Relaxed structures from a DFT study of these cases:
- an O vacancy with added 2 H near the interface of monoclinic HfO2(001) on amorphous SiO2
- an O vacancy near the interface of monoclinic HfO2(001) on amorphous SiO2

They can include metastable forms and reference structures, such as a clean host or a free molecule. Learned potentials proposed many of the starting structures, and made any amorphous part.

A periodic cell (H2Hf50O177Si39, charge +4), relaxed in r2SCAN:
268
Lattice="11.4649 0 0 0.1224 11.5557 0 0 0 26.6217" pbc="T T T"
O 0.536 4.081 0.042
O 10.5 1.817 0.093
O 2.873 8.64 0.103
O 7.937 8.821 0.115
O 3.466 11.321 0.086
O 1.154 6.746 0.17
O 6.136 4.129 0.277
O 2.79 2.28 0.528
O 9.643 5.271 0.538
O 0.57 9.313 0.474
O 7.44 0.258 0.629
Hf 5.64 11.385 0.711
O 5.402 6.958 0.795
Hf 3.479 6.776 1.034
Hf 9.984 8.993 0.979
Hf 0.783 2.224 1.205
Hf 7.756 4.476 1.224
Hf 9.151 0.772 1.396
Hf 4.699 3.171 1.405
Hf 2.399 10.101 1.546
Hf 0.116 5.559 1.574
Hf 6.813 7.953 1.664
O 1.187 0.304 1.775
O 8.282 2.659 1.775
O 3.601 4.87 1.762
O 5.851 9.696 1.883
O 10.642 7.343 2.005
O 5.472 1.423 2.374
O 10.13 10.669 2.4
O 0.91 3.762 2.541
O 7.745 6.14 2.454
O 3.287 8.351 2.574
O 10.802 1.733 2.727
O 8.601 8.646 2.719
O 6.292 4.004 2.811
O 1.708 6.274 2.776
O 3.869 10.958 2.761
O 10.333 5.103 3.228
O 8.146 0.545 3.284
O 3.551 2.836 3.255
O 1.241 9.723 3.264
O 5.893 7.562 3.497
Hf 7.128 2.268 3.682
Hf 2.613 4.601 3.698
Hf 9.49 6.953 3.707
Hf 4.839 9.331 3.742
Hf 0.331 11.545 3.652
Hf 3.968 1.029 4.042
Hf 10.859 3.333 4.143
Hf 1.76 7.921 4.125
Hf 8.667 10.285 4.088
Hf 6.315 5.664 4.168
O 1.933 0.77 4.419
O 8.847 3.031 4.484
O 4.315 5.385 4.475
O 6.654 10.019 4.451
O 11.224 7.539 4.568
O 10.546 10.533 5.05
O 5.863 1.293 5.051
O 1.304 3.617 5.104
O 8.218 5.908 5.116
O 3.642 8.229 5.16
O 11.138 1.454 5.334
O 4.367 10.705 5.344
O 6.586 3.757 5.39
O 2.049 6.063 5.403
O 8.943 8.367 5.377
O 3.592 2.025 5.937
O 1.357 8.964 5.921
O 8.279 11.272 5.939
O 10.491 4.363 5.959
O 5.957 6.565 6.067
Hf 1.582 1.732 6.282
Hf 8.481 4.03 6.323
Hf 10.843 8.618 6.335
Hf 6.285 10.934 6.283
Hf 3.925 6.361 6.359
Hf 9.902 0.406 6.704
Hf 5.312 2.729 6.723
Hf 3.097 9.645 6.731
Hf 0.754 5.067 6.772
Hf 7.705 7.326 6.781
O 8.942 2.211 7.132
O 4.365 4.526 7.147
O 6.696 9.085 7.094
O 2.139 11.442 7.052
O 11.298 6.851 7.242
O 6.192 1.018 7.681
O 1.654 3.372 7.723
O 10.873 10.269 7.658
O 8.571 5.615 7.779
O 4.003 7.953 7.777
O 0.101 1.3 7.949
O 4.775 10.499 7.925
O 7.002 3.591 7.995
O 2.436 5.942 8.033
O 9.339 8.177 8.047
O 8.836 0.082 8.547
O 2.008 9.309 8.517
O 4.293 2.435 8.615
O 11.137 4.712 8.638
O 6.678 7.006 8.729
Hf 7.909 1.842 8.913
Hf 3.295 4.246 8.926
Hf 5.677 8.771 8.941
Hf 1.09 11.124 8.878
Hf 10.234 6.519 9.071
Hf 4.706 0.515 9.243
Hf 0.163 2.898 9.366
Hf 7.094 5.136 9.361
Hf 2.495 7.582 9.443
Hf 9.395 9.82 9.352
O 2.697 0.281 9.701
O 7.385 9.574 9.687
O 9.62 2.483 9.856
O 5.109 4.904 9.902
O 0.539 7.116 9.915
O 11.273 10.127 10.224
O 6.529 0.837 10.313
O 2.045 3.159 10.319
O 4.444 7.707 10.425
H 4.051 2.511 10.537
O 8.846 5.468 10.495
O 5.119 10.225 10.507
O 0.406 0.999 10.553
O 7.336 3.296 10.57
O 2.823 5.59 10.644
O 9.724 7.934 10.746
O 4.266 1.737 11.075
O 2.136 8.852 11.127
O 8.957 10.92 11.151
O 11.248 3.882 11.257
Hf 2.191 1.186 11.594
Hf 9.233 3.615 11.614
Hf 4.59 5.919 11.649
H 6.651 6.072 11.616
Hf 7.056 10.428 11.597
Hf 0.158 8.265 11.713
Hf 10.723 11.51 11.848
Hf 6.222 2.196 11.888
Hf 3.877 9.461 11.938
Hf 1.541 4.574 12.064
O 7.42 8.611 12.207
O 3.114 11.185 12.344
Hf 8.542 7.007 12.356
O 5.015 3.841 12.501
O 1.466 6.862 12.576
O 10.979 9.814 12.73
O 9.678 1.673 12.803
O 7.277 0.657 12.902
O 2.542 2.867 12.861
O 4.001 7.676 13.014
O 0.727 0.623 13.115
O 7.656 3.063 13.092
O 9.346 4.968 13.098
O 5.511 10.484 13.096
O 10.507 7.076 13.183
O 3.266 5.375 13.279
O 4.811 1.559 13.568
Si 4.008 3.062 13.565
Si 2.699 6.874 13.63
Si 8.31 1.686 13.704
O 0.46 4.762 13.671
Si 10.588 5.584 13.98
O 1.618 9.809 14.245
Si 5.071 0.019 14.268
O 8.094 7.001 14.319
Si 0.873 11.286 14.471
O 10.812 11.069 15.021
O 3.893 3.47 15.069
O 2.275 7.395 15.092
O 3.961 10.988 15.082
O 8.252 1.666 15.314
O 6.178 0.258 15.394
O 8.95 9.186 15.492
O 10.396 5.398 15.561
Si 1.597 8.805 15.551
O 1.579 0.425 15.683
Si 8.231 7.735 15.753
O 11.502 8.679 15.924
Si 10.342 9.828 15.983
Si 6.916 1.395 16.27
Si 2.939 11.123 16.322
O 6.03 2.755 16.412
O 6.769 7.92 16.38
Si 4.628 3.587 16.502
O 4.788 5.172 16.74
O 2.431 9.611 16.689
O 9.055 6.976 16.945
Si 10.259 5.905 17.1
O 3.568 2.983 17.542
O 10.211 10.393 17.467
O 3.463 0.338 17.562
O 0.176 6.61 17.556
O 4.577 7.718 17.622
O 7.205 0.795 17.733
Si 6.077 8.339 17.774
Si 4.215 6.156 17.907
O 6.298 9.93 17.872
O 2.635 5.987 18.093
O 9.997 4.757 18.242
Si 3.104 1.699 18.391
O 1.524 1.694 18.688
Si 7.032 11.087 18.741
Si 1.231 6.388 18.762
Si 10.066 10.606 19.057
O 5 5.669 19.234
O 6.663 7.708 19.16
O 10.746 0.389 19.446
O 8.473 10.676 19.373
O 1.391 7.746 19.605
O 3.993 1.732 19.719
Si 10.72 4.417 19.694
O 0.666 5.216 19.716
Si 0.392 1.493 19.836
O 11.03 2.862 19.95
O 10.779 9.386 19.853
O 5.959 11.382 19.908
Si 6.157 6.449 20.044
O 7.406 5.487 20.333
O 1.825 10.163 20.446
Si 0.753 8.937 20.462
Si 4.824 0.787 20.72
O 9.821 4.879 20.96
O 1.177 1.034 21.204
O 5.466 6.831 21.476
O 3.673 0.006 21.591
O 5.838 1.705 21.567
Si 8.346 5.026 21.562
Si 2.189 11.268 21.589
O 5.209 4.198 21.988
O 0.544 8.498 22.016
O 7.754 3.607 22.145
Si 6.257 3.019 22.376
Si 5.029 5.709 22.553
O 8.304 6.179 22.734
O 1.685 10.637 23.024
O 3.543 5.853 23.128
Si 0.747 9.334 23.378
O 6.085 2.541 23.933
O 5.978 5.821 23.867
Si 7.376 6.578 24.006
O 10.776 9.76 23.985
O 10.143 0.67 24.321
O 1.684 4.695 24.345
O 7.095 8.145 24.277
O 11.24 2.967 24.402
O 8.272 10.395 24.495
O 3.567 1.446 24.603
Si 3.193 5.175 24.552
O 1.365 8.403 24.558
O 10.676 5.478 24.753
Si 9.804 10.743 24.783
Si 4.832 2.463 24.913
O 4.111 3.906 24.987
Si 0.312 4.345 25.047
Si 11.1 1.592 25.186
Si 7.275 9.394 25.291
O 8.101 6.005 25.36
O 1.139 1.068 25.672
O 5.96 10.204 25.743
O 3.358 6.208 25.759
Si 9.657 6.18 25.779
Si 2.769 1.092 25.97
O 10.118 7.692 26.015
Si 1.389 8.234 26.148
O 5.237 1.841 26.39
O 9.929 10.756 26.426

A periodic cell (H2Hf50O177Si39, charge +4), relaxed in r2SCAN:
268
Lattice="11.4649 0 0 0.1224 11.5557 0 0 0 26.6217" pbc="T T T"
O 0.542 4.095 0.025
O 10.494 1.839 0.08
O 2.859 8.651 0.095
O 7.934 8.846 0.115
O 3.455 11.327 0.069
O 6.105 4.128 0.236
O 1.14 6.758 0.151
O 2.774 2.283 0.509
O 0.554 9.328 0.456
O 7.421 0.286 0.613
O 9.653 5.266 0.553
Hf 5.617 11.398 0.71
O 5.39 6.955 0.797
Hf 3.46 6.787 1.036
Hf 9.975 9.006 0.978
Hf 0.772 2.235 1.195
Hf 7.729 4.495 1.184
Hf 9.143 0.786 1.386
Hf 4.674 3.181 1.39
Hf 2.384 10.114 1.538
Hf 0.111 5.567 1.568
O 8.266 2.679 1.739
O 3.574 4.873 1.734
Hf 6.806 7.964 1.652
O 1.173 0.317 1.765
O 5.842 9.706 1.864
O 10.641 7.359 1.995
O 5.458 1.433 2.352
O 7.737 6.149 2.423
O 10.12 10.68 2.397
O 0.898 3.771 2.526
O 3.277 8.367 2.561
O 10.787 1.743 2.715
O 8.592 8.656 2.709
O 3.863 10.972 2.735
O 6.276 4.019 2.77
O 1.708 6.292 2.753
O 3.538 2.849 3.237
O 10.339 5.122 3.227
O 8.135 0.561 3.262
O 1.227 9.736 3.252
O 5.89 7.582 3.479
Hf 0.194 0.003 3.651
Hf 7.118 2.287 3.658
Hf 2.596 4.613 3.686
Hf 9.487 6.967 3.698
Hf 4.83 9.348 3.727
Hf 3.954 1.042 4.028
Hf 10.846 3.343 4.136
Hf 6.307 5.675 4.138
Hf 1.748 7.934 4.116
Hf 8.661 10.302 4.084
O 1.921 0.775 4.404
O 4.303 5.412 4.43
O 6.647 10.039 4.429
O 8.834 3.042 4.462
O 11.214 7.552 4.562
O 5.855 1.313 5.023
O 1.292 3.629 5.084
O 8.206 5.924 5.082
O 3.629 8.249 5.139
O 10.541 10.546 5.06
O 11.13 1.466 5.332
O 6.574 3.777 5.347
O 4.356 10.723 5.321
O 2.035 6.076 5.371
O 8.939 8.386 5.362
O 3.58 2.027 5.909
O 10.473 4.376 5.942
O 1.345 8.977 5.913
O 8.271 11.299 5.919
O 5.943 6.583 6.026
Hf 1.572 1.742 6.274
Hf 8.461 4.05 6.31
Hf 3.914 6.372 6.322
Hf 10.831 8.624 6.34
Hf 6.276 10.961 6.264
Hf 9.89 0.41 6.72
Hf 5.311 2.744 6.691
Hf 3.085 9.665 6.716
Hf 0.728 5.085 6.757
Hf 7.689 7.34 6.752
O 8.955 2.231 7.12
O 4.332 4.527 7.081
O 6.693 9.119 7.071
O 2.125 11.455 7.053
O 11.284 6.867 7.235
O 6.183 1.034 7.651
O 1.625 3.376 7.69
O 8.555 5.649 7.724
O 3.994 7.968 7.747
O 10.872 10.262 7.7
O 4.76 10.52 7.897
O 0.092 1.298 7.962
O 6.992 3.603 7.952
O 2.426 5.959 7.986
O 9.315 8.191 8.042
O 8.822 0.083 8.535
O 2 9.319 8.508
O 4.256 2.434 8.552
O 11.148 4.73 8.619
O 6.648 7.031 8.659
Hf 7.924 1.874 8.898
Hf 3.271 4.239 8.872
Hf 5.687 8.8 8.905
Hf 1.075 11.131 8.888
Hf 10.188 6.526 9.088
Hf 4.677 0.557 9.201
Hf 0.137 2.915 9.362
Hf 7.077 5.181 9.351
Hf 2.523 7.571 9.386
Hf 9.4 9.798 9.382
O 2.665 0.309 9.691
O 7.388 9.569 9.701
O 5.053 4.868 9.797
O 9.622 2.487 9.865
O 0.55 7.111 9.905
O 6.498 0.877 10.268
O 2.048 3.145 10.293
O 8.916 5.367 10.32
O 11.318 10.118 10.325
O 4.443 7.73 10.379
O 7.306 3.322 10.516
O 5.1 10.258 10.463
O 0.355 1 10.598
H 3.963 2.546 10.6
O 2.82 5.597 10.574
O 9.77 8 10.746
O 4.245 1.739 11.051
O 2.152 8.858 11.092
O 8.939 11.007 11.103
O 11.278 3.931 11.242
H 6.571 5.998 11.254
Hf 4.632 5.919 11.54
Hf 6.998 10.573 11.522
Hf 2.166 1.185 11.584
Hf 9.223 3.769 11.567
Hf 0.227 8.249 11.61
Hf 6.215 2.264 11.838
Hf 3.904 9.475 11.912
Hf 10.673 11.504 11.9
Hf 1.569 4.589 12.012
O 3.044 11.155 12.309
O 5.012 3.869 12.435
O 7.398 8.881 12.384
O 1.535 6.863 12.501
O 9.68 1.599 12.831
O 2.544 2.873 12.836
O 10.575 9.624 12.779
O 7.241 0.714 12.871
O 7.659 3.105 13.033
O 4.03 7.707 12.991
O 5.45 10.585 13.039
O 0.695 0.536 13.142
O 9.579 4.685 13.247
O 3.33 5.378 13.217
Hf 9.029 8.22 13.169
O 10.667 6.983 13.264
Si 4.003 3.136 13.535
O 4.811 1.636 13.563
Si 2.753 6.862 13.585
Si 8.3 1.737 13.668
O 0.67 4.797 13.74
Si 10.71 5.488 14.037
Si 5.06 0.101 14.234
O 1.549 9.77 14.229
O 8.204 6.916 14.454
Si 0.871 11.264 14.523
O 3.91 3.558 15.039
O 2.294 7.369 15.047
O 3.93 11.093 15.037
O 10.808 11.026 15.058
O 8.231 1.7 15.279
O 9.1 9.011 15.292
O 6.174 0.267 15.372
Si 1.653 8.776 15.545
O 10.506 5.372 15.633
O 1.548 0.381 15.752
Si 8.312 7.594 15.901
O 0.12 8.68 16.046
Si 10.388 9.777 16.009
Si 6.913 1.411 16.246
Si 2.975 11.129 16.33
O 6.019 2.762 16.39
Si 4.631 3.611 16.481
O 6.894 7.916 16.517
O 2.547 9.581 16.634
O 4.823 5.182 16.773
O 9.214 6.978 17.082
Si 10.393 5.854 17.171
O 3.559 2.981 17.493
O 9.973 10.253 17.455
O 3.476 0.336 17.584
O 0.325 6.528 17.602
O 7.22 0.819 17.711
O 4.654 7.72 17.681
Si 6.132 8.377 17.866
O 6.331 9.966 17.881
Si 4.314 6.15 17.975
O 10.068 4.739 18.32
O 2.754 5.962 18.254
Si 3.108 1.721 18.381
O 1.527 1.722 18.663
Si 7.034 11.142 18.753
Si 1.318 6.331 18.861
Si 10.028 10.587 19.047
O 10.785 0.354 19.291
O 5.166 5.668 19.256
O 6.72 7.793 19.266
O 8.46 10.751 19.44
O 3.983 1.786 19.717
O 1.391 7.707 19.679
Si 0.389 1.459 19.793
Si 10.771 4.381 19.774
O 0.735 5.15 19.797
O 10.772 9.373 19.821
O 5.934 11.434 19.887
O 11.01 2.809 19.98
Si 6.252 6.493 20.11
O 7.522 5.565 20.399
O 1.826 10.134 20.443
Si 0.733 8.93 20.47
Si 4.808 0.826 20.715
O 9.889 4.853 21.052
O 1.15 0.996 21.167
O 5.514 6.857 21.521
O 3.659 0.027 21.569
O 5.824 1.728 21.575
Si 8.407 5.027 21.634
Si 2.183 11.256 21.569
O 5.228 4.226 21.981
O 0.486 8.522 22.026
O 7.765 3.609 22.161
Si 6.26 3.037 22.379
Si 5.045 5.724 22.571
O 8.344 6.152 22.833
O 1.686 10.64 23.015
O 3.551 5.878 23.12
Si 0.734 9.353 23.381
O 6.074 2.57 23.938
O 5.975 5.808 23.901
O 10.779 9.792 24.012
Si 7.369 6.565 24.064
O 10.113 0.698 24.318
O 1.653 4.76 24.317
O 7.09 8.136 24.303
O 11.255 2.977 24.384
Si 3.171 5.202 24.538
O 1.358 8.408 24.546
O 8.263 10.4 24.482
O 3.556 1.452 24.588
O 10.634 5.47 24.753
Si 9.786 10.769 24.785
Si 4.811 2.482 24.901
O 4.066 3.914 24.966
Si 0.3 4.363 25.034
Si 11.092 1.608 25.173
Si 7.268 9.407 25.291
O 8.065 6.001 25.444
O 1.125 1.062 25.652
O 5.954 10.22 25.736
O 3.345 6.226 25.752
Si 9.645 6.18 25.8
Si 2.752 1.095 25.952
O 10.098 7.696 26.013
Si 1.378 8.246 26.136
O 5.216 1.856 26.377
O 9.905 10.783 26.429

A periodic cell (H2Hf50O177Si39, charge +4), relaxed in r2SCAN:
268
Lattice="11.4649 0 0 0.1224 11.5557 0 0 0 26.6217" pbc="T T T"
O 0.541 4.083 0.044
O 10.503 1.821 0.094
O 2.878 8.642 0.109
O 7.943 8.829 0.126
O 3.469 11.322 0.093
O 1.16 6.749 0.175
O 6.135 4.132 0.273
O 2.794 2.282 0.531
O 9.653 5.272 0.548
O 0.576 9.316 0.477
O 7.443 0.263 0.628
Hf 5.645 11.387 0.714
O 5.41 6.964 0.801
Hf 3.487 6.78 1.038
Hf 9.99 8.998 0.985
Hf 0.786 2.225 1.205
Hf 7.756 4.483 1.219
Hf 9.153 0.776 1.396
Hf 4.7 3.176 1.403
Hf 0.125 5.563 1.578
Hf 2.404 10.101 1.553
Hf 6.819 7.96 1.672
O 1.19 0.304 1.777
O 8.283 2.664 1.772
O 3.604 4.875 1.766
O 5.86 9.704 1.896
O 10.649 7.348 2.01
O 5.476 1.427 2.376
O 10.133 10.674 2.404
O 0.917 3.763 2.542
O 7.751 6.144 2.454
O 3.294 8.353 2.584
O 10.806 1.736 2.725
O 8.607 8.65 2.729
O 6.294 4.011 2.805
O 1.712 6.276 2.788
O 3.872 10.958 2.769
O 10.341 5.106 3.231
O 8.146 0.548 3.285
O 3.556 2.839 3.256
O 1.243 9.722 3.269
O 5.899 7.567 3.505
Hf 0.329 11.543 3.65
Hf 7.126 2.271 3.675
Hf 2.621 4.604 3.703
Hf 9.5 6.956 3.709
Hf 4.844 9.335 3.756
Hf 3.971 1.031 4.043
Hf 10.87 3.335 4.137
Hf 1.772 7.925 4.137
Hf 8.662 10.292 4.098
Hf 6.32 5.668 4.168
O 1.935 0.769 4.416
O 8.854 3.028 4.478
O 4.322 5.387 4.484
O 6.655 10.02 4.472
O 11.232 7.538 4.578
O 5.864 1.297 5.05
O 1.307 3.619 5.104
O 8.223 5.913 5.115
O 10.547 10.531 5.056
O 3.653 8.233 5.176
O 11.14 1.452 5.331
O 6.592 3.761 5.373
O 2.058 6.065 5.416
O 8.95 8.372 5.385
O 4.37 10.713 5.358
O 3.588 2.029 5.932
O 1.368 8.965 5.932
O 10.497 4.371 5.951
O 8.279 11.276 5.95
O 5.968 6.566 6.074
Hf 1.58 1.716 6.274
Hf 8.49 4.02 6.3
Hf 10.855 8.624 6.34
Hf 6.279 10.947 6.307
Hf 3.935 6.353 6.375
Hf 9.906 0.403 6.709
Hf 5.309 2.741 6.709
Hf 0.754 5.07 6.767
Hf 7.713 7.344 6.774
Hf 3.114 9.647 6.754
O 2.13 11.432 7.048
O 8.961 2.213 7.13
O 6.706 9.09 7.111
O 4.354 4.527 7.16
O 11.322 6.859 7.254
O 6.199 1.046 7.681
O 1.645 3.36 7.716
O 10.883 10.267 7.666
O 8.611 5.626 7.765
O 4.015 7.941 7.799
O 0.094 1.296 7.953
O 7.03 3.611 7.965
O 4.79 10.507 7.952
O 2.429 5.922 8.058
O 9.354 8.174 8.059
O 2.02 9.296 8.533
O 8.848 0.082 8.555
O 4.303 2.46 8.583
O 11.139 4.706 8.639
O 6.673 6.989 8.733
Hf 7.894 1.834 8.9
Hf 3.195 4.163 8.913
Hf 1.087 11.116 8.884
Hf 5.683 8.789 8.956
Hf 10.284 6.532 9.082
Hf 4.702 0.587 9.303
Hf 7.236 5.168 9.298
Hf 0.105 2.879 9.387
Hf 9.405 9.822 9.371
Hf 2.524 7.569 9.457
O 2.704 0.269 9.67
O 7.405 9.549 9.705
O 9.578 2.48 9.885
O 5.164 4.829 9.9
O 0.573 7.084 9.941
H 5.376 3.934 10.21
O 11.292 10.111 10.235
O 6.603 0.799 10.294
O 1.97 3.164 10.308
O 4.472 7.654 10.445
O 0.435 0.992 10.549
O 7.249 3.314 10.546
O 8.881 5.456 10.483
O 5.131 10.196 10.528
O 2.894 5.532 10.674
O 9.746 7.923 10.763
O 4.325 1.633 11.078
O 2.158 8.82 11.137
O 8.986 10.892 11.179
O 11.21 3.869 11.286
Hf 2.306 1.207 11.535
Hf 9.181 3.6 11.643
Hf 7.071 10.416 11.611
H 6.643 6.071 11.697
Hf 0.168 8.264 11.723
Hf 4.575 5.958 11.767
Hf 6.143 2.108 11.865
Hf 10.762 11.532 11.862
Hf 3.889 9.467 11.96
Hf 1.517 4.556 12.065
O 7.42 8.609 12.242
Hf 8.544 7.018 12.404
O 3.062 11.146 12.35
O 5.008 3.864 12.484
O 1.467 6.847 12.583
O 11.013 9.821 12.741
O 9.657 1.666 12.801
O 2.551 2.884 12.846
O 7.259 0.621 12.915
O 3.989 7.66 13.046
O 0.739 0.651 13.125
O 7.621 3.038 13.069
O 9.332 4.969 13.109
O 5.492 10.492 13.11
O 10.515 7.073 13.205
O 3.255 5.379 13.335
O 4.806 1.577 13.607
Si 4.01 3.084 13.562
Si 8.28 1.675 13.695
O 0.456 4.757 13.686
Si 2.667 6.871 13.669
Si 10.581 5.575 13.995
Si 5.062 0.027 14.287
O 1.607 9.827 14.274
O 8.117 7.011 14.356
Si 0.874 11.318 14.477
O 10.807 11.092 15.018
O 3.897 3.496 15.068
O 2.242 7.411 15.118
O 3.945 11 15.092
O 8.235 1.666 15.306
O 6.167 0.251 15.417
O 8.941 9.216 15.518
O 10.383 5.392 15.576
Si 1.579 8.829 15.581
O 1.569 0.441 15.709
Si 8.248 7.753 15.784
O 11.487 8.71 15.961
Si 10.333 9.867 15.998
Si 6.91 1.398 16.277
Si 2.931 11.138 16.34
O 6.021 2.756 16.42
O 6.782 7.916 16.409
Si 4.625 3.596 16.505
O 2.427 9.626 16.713
O 4.796 5.18 16.752
O 9.087 7.007 16.972
Si 10.274 5.914 17.113
O 3.559 2.995 17.541
O 0.207 6.601 17.547
O 10.208 10.451 17.477
O 3.466 0.351 17.575
O 4.587 7.725 17.642
O 7.21 0.806 17.741
Si 6.085 8.348 17.796
Si 4.232 6.16 17.925
O 6.305 9.94 17.881
O 2.655 5.99 18.121
O 10.006 4.779 18.266
Si 3.106 1.714 18.4
O 1.526 1.701 18.704
Si 7.034 11.101 18.749
Si 1.245 6.401 18.77
Si 10.066 10.634 19.071
O 5.025 5.673 19.246
O 6.671 7.727 19.186
O 8.473 10.693 19.39
O 10.741 0.415 19.478
O 1.395 7.771 19.596
O 3.998 1.752 19.727
Si 10.731 4.44 19.716
O 0.673 5.244 19.739
Si 0.398 1.512 19.858
O 10.785 9.407 19.85
O 5.955 11.394 19.912
O 11.047 2.886 19.97
Si 6.172 6.461 20.063
O 7.424 5.504 20.353
Si 0.758 8.957 20.461
O 1.828 10.185 20.452
Si 4.828 0.802 20.725
O 9.834 4.894 20.986
O 1.184 1.05 21.225
O 5.474 6.84 21.492
O 3.678 0.024 21.599
O 5.848 1.716 21.569
Si 8.357 5.036 21.584
Si 2.195 11.283 21.601
O 5.218 4.206 21.996
O 0.551 8.511 22.014
O 7.763 3.615 22.158
Si 6.265 3.027 22.384
Si 5.034 5.714 22.565
O 8.312 6.184 22.76
O 1.693 10.643 23.033
O 3.547 5.857 23.134
Si 0.754 9.339 23.381
O 6.089 2.543 23.938
O 5.979 5.821 23.883
Si 7.376 6.578 24.028
O 10.782 9.763 23.99
O 10.146 0.671 24.323
O 1.685 4.701 24.348
O 7.097 8.145 24.294
O 11.243 2.97 24.404
O 8.277 10.396 24.5
O 3.571 1.443 24.606
Si 3.195 5.177 24.558
O 1.371 8.405 24.561
O 10.676 5.48 24.759
Si 9.809 10.745 24.787
Si 4.835 2.463 24.915
O 4.11 3.904 24.989
Si 0.314 4.349 25.05
Si 11.103 1.595 25.187
Si 7.279 9.398 25.301
O 8.1 6.004 25.384
O 1.143 1.071 25.676
O 5.962 10.205 25.75
O 3.365 6.207 25.765
Si 9.661 6.182 25.789
Si 2.773 1.092 25.973
O 10.12 7.695 26.021
Si 1.394 8.236 26.151
O 5.239 1.842 26.393
O 9.935 10.76 26.43
